Relaxed structures: I4mm Pb2ZrTiO6(110) [perovskite (100)] on F-43m SiGe(110)

2 cells of Pb2ZrTiO6(110) on 3 of SiGe(110), with [1-11] along [001]; the film is strained by +2.0% and −4.5% in the plane and +1.3% along its normal. The learned potential PET-MAD placed the film on the substrate, for up to three pairs of terminations. DFT then relaxed up to 6 Å on each side of the interface, with the rest of the substrate held and the rest of the film rigid, and the same atoms of each slab alone.

The interface (36 Ge, 6 H, 60 O, 20 Pb, 36 Si, 10 Ti and 10 Zr atoms), relaxed in r2SCAN+rVV10:
178
Lattice="0 5.5305 0 -11.7319 0 0 0 0 57.6" pbc="T T F"
H -11.718 0.519 6.923
H -7.808 0.519 6.923
H -3.897 0.519 6.923
H -9.77 3.64 6.894
H -5.859 3.64 6.894
H -1.949 3.64 6.894
Si -11.725 1.399 8.131
Si -7.814 1.399 8.131
Si -3.903 1.399 8.131
Ge -9.769 2.748 8.146
Ge -5.858 2.748 8.146
Ge -1.948 2.748 8.146
Ge -11.725 0.002 10.066
Ge -7.814 0.002 10.066
Ge -3.903 0.002 10.066
Si -9.771 4.153 10.065
Si -5.86 4.153 10.065
Si -1.95 4.153 10.065
Si -11.729 1.384 12.019
Si -7.819 1.384 12.019
Si -3.908 1.384 12.019
Ge -9.773 2.767 12.021
Ge -5.862 2.767 12.021
Ge -1.952 2.767 12.021
Ge -7.821 0 13.974
Ge -3.911 0 13.974
Ge 0 0 13.974
Si -9.777 4.148 13.974
Si -5.866 4.148 13.974
Si -1.955 4.148 13.974
Si -7.821 1.383 15.93
Si -3.911 1.383 15.93
Si 0 1.383 15.93
Ge -9.777 2.765 15.93
Ge -5.866 2.765 15.93
Ge -1.955 2.765 15.93
Ge -7.821 0 17.885
Ge -3.911 0 17.885
Ge 0 0 17.885
Si -9.777 4.148 17.885
Si -5.866 4.148 17.885
Si -1.955 4.148 17.885
Si -7.821 1.383 19.84
Si -3.911 1.383 19.84
Si 0 1.383 19.84
Ge -9.777 2.765 19.84
Ge -5.866 2.765 19.84
Ge -1.955 2.765 19.84
Ge -7.821 0 21.796
Ge -3.911 0 21.796
Ge 0 0 21.796
Si -9.777 4.148 21.796
Si -5.866 4.148 21.796
Si -1.955 4.148 21.796
Si -7.821 1.383 23.751
Si -3.911 1.383 23.751
Si 0 1.383 23.751
Ge -9.777 2.765 23.751
Ge -5.866 2.765 23.751
Ge -1.955 2.765 23.751
Ge -11.723 0.009 25.725
Ge -7.833 0.006 25.718
Si -9.778 4.119 25.746
Si -5.883 4.156 25.711
Si -1.937 4.151 25.721
Ge -3.908 5.516 25.663
Si -3.909 1.401 27.578
Ge -5.868 2.773 27.644
Ge -9.775 2.7 27.69
Ge -1.953 2.777 27.668
Si -7.782 1.323 27.755
Si -0.035 1.325 27.766
Ge -3.914 0.242 29.589
Si -5.674 4.19 29.606
Si -2.13 4.208 29.627
Ge -7.786 5.367 29.647
Si -9.779 4.011 29.723
Ge -0.029 5.379 29.667
O -5.368 3.255 30.92
O -2.407 3.3 30.973
Zr -3.879 2.189 31.814
O -2.42 0.75 32.339
Zr -9.674 2.901 32.324
Ti -7.109 0.109 32.419
Ti -0.65 0.148 32.437
O -5.413 0.802 32.427
O -8.002 4.001 32.454
O -8.393 1.317 32.647
O -11.211 1.447 32.629
O -11.322 4.146 32.556
O -4.083 3.034 33.746
Pb -3.675 5.356 34.211
Pb -6.403 2.818 34.275
Pb -0.594 2.902 34.398
O -6.933 5.333 34.395
O -1.103 5.325 34.368
O -9.875 2.958 34.519
Pb -9.56 0.087 34.601
O -11.124 1.333 36.347
O -5.252 1.407 36.263
Zr -6.71 0.043 36.408
Zr -0.908 0.049 36.415
O -8.338 1.461 36.428
Ti -9.664 2.831 36.428
O -5.435 3.978 36.436
O -2.652 4.182 36.424
O -2.518 1.442 36.504
O -11.366 3.985 36.518
O -8.498 4.263 36.533
Ti -3.82 2.778 36.562
O -9.902 2.716 38.422
O -4.036 2.716 38.422
Pb -9.422 0.131 38.453
Pb -3.556 0.131 38.453
Pb -6.485 2.892 38.492
Pb -0.619 2.892 38.492
O -6.972 5.482 38.532
O -1.106 5.482 38.532
Ti -6.748 0.052 40.512
Ti -0.882 0.052 40.512
O -8.369 1.254 40.514
O -2.503 1.254 40.514
O -11.369 1.37 40.511
O -5.503 1.37 40.511
Zr -9.668 2.816 40.513
Zr -3.802 2.816 40.513
O -11.384 4.111 40.515
O -5.518 4.111 40.515
O -8.285 4.181 40.516
O -2.419 4.181 40.516
Pb -6.489 2.896 42.524
Pb -0.623 2.896 42.524
O -6.969 5.481 42.493
O -1.103 5.481 42.493
Pb -9.418 0.127 42.563
Pb -3.552 0.127 42.563
O -9.905 2.717 42.603
O -4.039 2.717 42.603
Zr -6.735 0.051 44.584
Zr -0.869 0.051 44.584
O -8.451 1.345 44.587
O -2.585 1.345 44.587
O -11.218 1.416 44.588
O -5.352 1.416 44.588
Ti -9.681 2.817 44.583
Ti -3.815 2.817 44.583
O -11.302 4.019 44.586
O -5.436 4.019 44.586
O -8.436 4.135 44.583
O -2.57 4.135 44.583
Pb -9.459 0.12 46.55
Pb -3.593 0.12 46.55
O -9.898 2.724 46.571
O -4.032 2.724 46.571
Pb -6.517 2.763 46.582
Pb -0.651 2.763 46.582
O -6.981 0.046 46.683
O -1.116 0.046 46.683
O -8.639 1.057 48.601
O -2.773 1.057 48.601
O -11.636 1.708 48.58
O -5.77 1.708 48.58
Ti -6.717 0.014 48.707
Ti -0.851 0.014 48.707
Zr -9.653 2.836 48.675
Zr -3.787 2.836 48.675
O -8.015 3.988 48.803
O -2.149 3.988 48.803
O -11.082 4.446 48.773
O -5.216 4.446 48.773
Pb -9.283 0.168 50.637
Pb -3.417 0.168 50.637
O -6.96 0.359 50.55
O -1.094 0.359 50.55
Pb -6.402 2.633 50.631
Pb -0.536 2.633 50.631
O -9.963 2.398 50.662
O -4.096 2.398 50.662

The strained slab of I4mm Pb2ZrTiO6(110) [perovskite (100)] alone (60 O, 20 Pb, 10 Ti and 10 Zr atoms), relaxed in r2SCAN+rVV10:
100
Lattice="0 5.5305 0 -11.7319 0 0 0 0 32" pbc="T T F"
O -8.19 4.25 6.788
O -8.226 1.422 6.877
O -11.317 1.457 6.922
O -11.334 4.214 6.894
O -5.415 1.384 7.03
O -2.387 1.388 6.972
Zr -3.893 2.822 7.004
Zr -9.658 2.878 7.04
O -2.391 4.244 6.987
Ti -6.938 0.089 7.13
Ti -0.83 0.09 7.096
O -5.406 4.252 7.093
Pb -0.91 2.867 8.537
Pb -3.795 0.057 8.615
Pb -6.57 2.88 8.84
O -7.024 0.041 8.943
O -0.945 0.051 8.905
O -3.917 2.816 8.986
O -9.741 2.85 8.985
Pb -9.662 0.181 9.267
O -11.101 1.377 10.936
O -5.296 1.461 10.947
Zr -6.709 0.111 11.035
Zr -0.927 0.094 11.007
O -8.398 1.482 11.026
Ti -9.73 2.891 11.039
Ti -3.791 2.858 11.006
O -11.298 4.071 11.037
O -5.458 4.066 10.991
O -8.508 4.291 11.019
O -2.601 4.263 11.015
O -2.481 1.513 11.099
Pb -9.422 0.195 13.009
Pb -3.556 0.195 13.009
O -9.902 2.78 12.978
O -4.036 2.78 12.978
Pb -6.485 2.957 13.048
Pb -0.619 2.957 13.048
O -6.972 0.016 13.088
O -1.106 0.016 13.088
Ti -6.748 0.117 15.068
Ti -0.882 0.117 15.068
O -8.369 1.318 15.071
O -2.503 1.318 15.071
O -11.369 1.434 15.068
O -5.503 1.434 15.068
Zr -9.668 2.88 15.069
Zr -3.802 2.88 15.069
O -11.384 4.175 15.071
O -8.285 4.245 15.072
O -5.518 4.175 15.071
O -2.419 4.245 15.072
O -6.969 0.015 17.05
O -1.103 0.015 17.05
Pb -9.418 0.191 17.12
Pb -3.552 0.191 17.12
Pb -6.489 2.96 17.081
Pb -0.623 2.96 17.081
O -9.905 2.782 17.16
O -4.039 2.782 17.16
Zr -6.735 0.115 19.141
Zr -0.869 0.115 19.141
O -8.451 1.41 19.143
O -2.585 1.41 19.143
O -11.218 1.48 19.144
O -5.352 1.48 19.144
Ti -9.681 2.882 19.14
Ti -3.815 2.882 19.14
O -11.302 4.083 19.142
O -5.436 4.083 19.142
O -8.436 4.199 19.139
O -2.57 4.199 19.139
Pb -9.459 0.184 21.106
Pb -3.593 0.184 21.106
O -9.898 2.788 21.127
Pb -6.517 2.827 21.139
O -4.032 2.788 21.127
Pb -0.651 2.827 21.139
O -6.982 0.111 21.239
O -1.116 0.111 21.239
O -11.636 1.773 23.136
O -5.77 1.773 23.136
O -8.639 1.122 23.158
O -2.773 1.122 23.158
Zr -9.653 2.9 23.231
Zr -3.787 2.9 23.231
Ti -6.717 0.078 23.264
Ti -0.851 0.078 23.264
O -11.082 4.511 23.33
O -5.216 4.511 23.33
O -8.015 4.053 23.36
O -2.149 4.053 23.36
O -6.96 0.424 25.107
O -1.094 0.424 25.107
Pb -9.284 0.233 25.194
Pb -3.418 0.233 25.194
O -9.963 2.462 25.218
O -4.097 2.462 25.218
Pb -6.402 2.698 25.187
Pb -0.536 2.698 25.187

The interface (36 Ge, 6 H, 60 O, 20 Pb, 36 Si, 10 Ti and 10 Zr atoms), relaxed in r2SCAN+rVV10:
178
Lattice="0 5.5305 0 -11.7319 0 0 0 0 57.6" pbc="T T F"
H -11.718 0.519 7.019
H -7.808 0.519 7.019
H -3.897 0.519 7.019
H -9.77 3.64 6.989
H -5.859 3.64 6.989
H -1.949 3.64 6.989
Si -11.725 1.399 8.227
Si -7.814 1.399 8.227
Si -3.903 1.399 8.227
Ge -9.769 2.748 8.242
Ge -5.858 2.748 8.242
Ge -1.948 2.748 8.242
Ge -11.725 0.002 10.162
Ge -7.814 0.002 10.162
Ge -3.903 0.002 10.162
Si -9.771 4.153 10.161
Si -5.86 4.153 10.161
Si -1.95 4.153 10.161
Si -11.729 1.384 12.114
Si -7.819 1.384 12.114
Si -3.908 1.384 12.114
Ge -9.773 2.767 12.116
Ge -5.862 2.767 12.116
Ge -1.952 2.767 12.116
Ge -7.821 0 14.07
Ge -3.911 0 14.07
Ge 0 0 14.07
Si -9.777 4.148 14.07
Si -5.866 4.148 14.07
Si -1.955 4.148 14.07
Si -7.821 1.383 16.025
Si -3.911 1.383 16.025
Si 0 1.383 16.025
Ge -9.777 2.765 16.025
Ge -5.866 2.765 16.025
Ge -1.955 2.765 16.025
Ge -7.821 0 17.981
Ge -3.911 0 17.981
Ge 0 0 17.981
Si -9.777 4.148 17.981
Si -5.866 4.148 17.981
Si -1.955 4.148 17.981
Si -7.821 1.383 19.936
Si -3.911 1.383 19.936
Si 0 1.383 19.936
Ge -9.777 2.765 19.936
Ge -5.866 2.765 19.936
Ge -1.955 2.765 19.936
Ge -7.821 0 21.891
Ge -3.911 0 21.891
Ge 0 0 21.891
Si -9.777 4.148 21.891
Si -5.866 4.148 21.891
Si -1.955 4.148 21.891
Si -7.821 1.383 23.847
Si -3.911 1.383 23.847
Si 0 1.383 23.847
Ge -9.777 2.765 23.847
Ge -5.866 2.765 23.847
Ge -1.955 2.765 23.847
Si -5.844 4.135 25.83
Si -1.996 4.143 25.802
Si -9.779 4.153 25.792
Ge -7.801 5.505 25.784
Ge -0.026 5.513 25.764
Ge -3.924 0.026 25.861
Si -7.779 1.405 27.743
Si -0.078 1.397 27.666
Ge -9.796 2.692 27.668
Ge -5.827 2.793 27.833
Ge -2.01 2.802 27.771
Si -3.907 1.345 27.914
Ge -7.831 5.182 29.321
Ge -0.037 0.04 29.549
Si -9.912 4.126 29.571
Si -1.833 3.995 29.829
Si -5.825 4.03 29.953
Ge -3.784 5.455 29.955
O -5.918 3.127 31.3
O -3.739 0.681 31.716
Pb -0.261 0.685 32.22
Pb -9.48 3.425 32.172
Pb -6.149 0.884 32.31
Pb -3.254 3.132 32.263
O -9.708 0.253 32.426
O -0.034 3.174 32.53
O -4.983 1.953 34.008
O -7.604 1.895 34.119
O -5.075 4.707 34.102
O -2.034 1.973 34.18
Zr -3.382 0.485 34.283
Zr -9.188 0.616 34.323
Ti -0.38 3.337 34.314
O -1.962 4.594 34.272
Ti -6.343 3.358 34.491
O -7.81 4.553 34.455
O -10.806 1.896 34.687
O -10.81 4.613 34.709
O -3.599 0.548 36.319
Pb -0.178 0.607 36.311
O -6.277 3.178 36.291
Pb -3.043 3.284 36.346
Pb -6.069 0.593 36.425
O -0.748 3.182 36.364
Pb -9.252 3.52 36.354
O -9.312 0.426 36.466
Ti -9.212 0.556 38.401
Ti -3.346 0.556 38.401
O -10.833 1.758 38.404
O -4.967 1.758 38.404
O -7.967 1.874 38.401
O -2.101 1.874 38.401
Zr -6.266 3.32 38.402
Zr -0.4 3.32 38.402
O -7.983 4.615 38.405
O -2.117 4.615 38.405
O -10.749 4.685 38.406
O -4.883 4.685 38.406
O -9.433 0.455 40.383
O -3.567 0.455 40.383
Pb -8.953 3.4 40.414
Pb -3.087 3.4 40.414
Pb -6.016 0.631 40.453
Pb -0.15 0.631 40.453
O -6.504 3.221 40.493
O -0.637 3.221 40.493
Zr -9.199 0.555 42.474
Zr -3.333 0.555 42.474
O -10.916 1.85 42.476
O -5.05 1.85 42.476
O -7.816 1.92 42.477
O -1.95 1.92 42.477
Ti -6.279 3.322 42.473
Ti -0.414 3.322 42.473
O -7.9 4.523 42.475
O -2.034 4.523 42.475
O -10.9 4.639 42.472
O -5.034 4.639 42.472
Pb -6.02 0.635 44.485
Pb -0.154 0.635 44.485
O -6.5 3.22 44.455
O -0.634 3.22 44.455
Pb -8.949 3.397 44.524
Pb -3.083 3.397 44.524
O -9.437 0.456 44.565
O -3.571 0.456 44.565
Ti -9.239 0.543 46.519
Ti -3.373 0.543 46.519
O -10.867 1.725 46.484
O -5.001 1.725 46.484
O -8.065 1.999 46.542
O -2.199 1.999 46.542
Zr -6.26 3.304 46.519
Zr -0.394 3.304 46.519
O -7.896 4.723 46.509
O -2.03 4.723 46.509
O -10.623 4.59 46.602
O -4.757 4.59 46.602
O -9.321 0.554 48.545
O -3.455 0.554 48.545
Pb -9.115 3.323 48.457
Pb -3.249 3.323 48.457
O -6.492 3.273 48.605
O -0.626 3.273 48.605
Pb -6.292 0.52 48.973
Pb -0.426 0.52 48.973
Ti -6.359 3.285 50.423
Ti -0.493 3.285 50.423
Zr -9.271 0.538 50.503
Zr -3.405 0.538 50.503
O -10.886 1.938 50.581
O -5.02 1.938 50.581
O -7.787 1.951 50.624
O -1.921 1.951 50.624
O -7.801 4.646 50.579
O -1.935 4.646 50.579
O -10.893 4.67 50.561
O -5.027 4.67 50.561

The strained slab of I4mm Pb2ZrTiO6(110) [perovskite (100)] alone (60 O, 20 Pb, 10 Ti and 10 Zr atoms), relaxed in r2SCAN+rVV10:
100
Lattice="0 5.5305 0 -11.7319 0 0 0 0 32" pbc="T T F"
O -9.515 0.14 6.858
O -3.65 0.139 6.857
Pb -5.954 0.385 6.886
Pb -0.089 0.386 6.887
Pb -8.841 3.442 6.883
Pb -2.976 3.441 6.883
O -6.521 3.644 6.967
O -0.654 3.644 6.967
O -7.547 1.724 8.711
O -1.681 1.724 8.71
O -10.622 2.198 8.742
O -4.755 2.198 8.742
Zr -9.195 0.581 8.837
Zr -3.33 0.58 8.837
Ti -6.264 3.298 8.809
Ti -0.398 3.299 8.809
O -8.177 4.338 8.918
O -2.311 4.337 8.918
O -11.176 4.981 8.937
O -5.31 4.981 8.937
O -6.526 3.315 10.826
O -0.66 3.314 10.826
O -9.445 0.474 10.941
Pb -6.076 0.522 10.926
O -3.579 0.474 10.941
Pb -0.21 0.523 10.926
Pb -9.018 3.397 10.964
Pb -3.151 3.397 10.964
Ti -9.229 0.567 12.926
Ti -3.363 0.567 12.926
O -10.85 1.768 12.929
O -4.984 1.768 12.929
O -7.983 1.884 12.926
O -2.117 1.884 12.926
Zr -6.282 3.33 12.927
Zr -0.416 3.33 12.927
O -7.999 4.625 12.93
O -2.133 4.625 12.93
O -10.765 4.696 12.931
O -4.899 4.696 12.931
O -9.449 0.465 14.908
O -3.583 0.465 14.908
Pb -8.969 3.41 14.939
Pb -3.103 3.41 14.939
Pb -6.032 0.641 14.978
Pb -0.166 0.641 14.978
O -6.52 3.232 15.018
O -0.654 3.232 15.018
Zr -9.215 0.565 16.999
Zr -3.349 0.565 16.999
O -10.932 1.86 17.001
O -7.832 1.93 17.002
O -5.066 1.86 17.001
O -1.966 1.93 17.002
Ti -6.296 3.332 16.998
Ti -0.43 3.332 16.998
O -7.917 4.533 17
O -2.051 4.533 17
O -10.916 4.649 16.997
O -5.05 4.649 16.997
Pb -6.036 0.645 19.01
Pb -0.17 0.645 19.01
O -6.516 3.23 18.979
O -0.65 3.23 18.979
Pb -8.965 3.407 19.049
Pb -3.099 3.407 19.049
O -9.453 0.466 19.09
O -3.587 0.466 19.09
Ti -9.255 0.553 21.044
Ti -3.389 0.553 21.044
O -10.883 1.735 21.009
O -5.017 1.735 21.009
Zr -6.277 3.314 21.044
Zr -0.41 3.314 21.044
O -7.912 4.734 21.034
O -2.046 4.734 21.034
O -8.081 2.009 21.067
O -2.215 2.009 21.067
O -10.639 4.6 21.127
O -4.773 4.6 21.127
Pb -9.131 3.333 22.982
Pb -3.265 3.333 22.982
O -9.337 0.564 23.07
O -3.471 0.564 23.07
O -6.508 3.283 23.13
O -0.642 3.283 23.13
Pb -6.308 0.53 23.498
Pb -0.442 0.53 23.498
Ti -6.375 3.295 24.948
Ti -0.509 3.295 24.948
Zr -9.287 0.548 25.028
Zr -3.421 0.548 25.028
O -10.902 1.948 25.106
O -5.036 1.948 25.106
O -7.803 1.961 25.149
O -1.937 1.961 25.149
O -10.909 4.68 25.086
O -7.817 4.656 25.104
O -5.043 4.68 25.086
O -1.951 4.656 25.104
